Relaxed crystal structures

Ag2MgSiTe4 (I-42m), relaxed in r2SCAN:
{"group": "I-42m", "cell": {"a": 6.295, "c": 12.619}, "sites": [["Ag", "4d", 0, 0.5, 0.25], ["Mg", "2a", 0, 0, 0], ["Si", "2b", 0, 0, 0.5], ["Te", "8i", 0.2294, 0.2294, 0.3803]]}

Ag2MgSiTe4 (I-4), relaxed in r2SCAN:
{"group": "I-4", "cell": {"a": 6.381, "c": 12.279}, "sites": [["Ag", "2a", 0, 0, 0], ["Ag", "2c", 0, 0.5, 0.25], ["Mg", "2d", 0, 0.5, 0.75], ["Si", "2b", 0, 0, 0.5], ["Te", "8g", 0.2295, 0.2311, 0.3815]]}

Mg2Si (Fm-3m), relaxed in r2SCAN:
{"group": "Fm-3m", "cell": {"a": 6.327}, "sites": [["Mg", "8c", 0.25, 0.25, 0.25], ["Si", "4a", 0, 0, 0]]}

K2Mg3SiP4 (C222), relaxed in r2SCAN:
{"group": "C222", "cell": {"a": 5.899, "b": 13.87, "c": 5.91}, "sites": [["K", "4k", 0.25, 0.25, 0.2651], ["Mg", "2a", 0, 0, 0], ["Mg", "2b", 0, 0.5, 0], ["Mg", "2c", 0.5, 0, 0.5], ["Si", "2d", 0, 0, 0.5], ["P", "8l", 0.2241, 0.0988, 0.7245]]}

K2Mg3SiP4 (Ibam), relaxed in r2SCAN:
{"group": "Ibam", "cell": {"a": 5.909, "b": 11.827, "c": 13.913}, "sites": [["K", "8j", 0.2502, 0.3826, 0], ["Si", "4a", 0, 0, 0.25], ["Mg", "4b", 0.5, 0, 0.25], ["Mg", "8g", 0, 0.2554, 0.25], ["P", "16k", 0.2196, 0.1133, 0.1525]]}
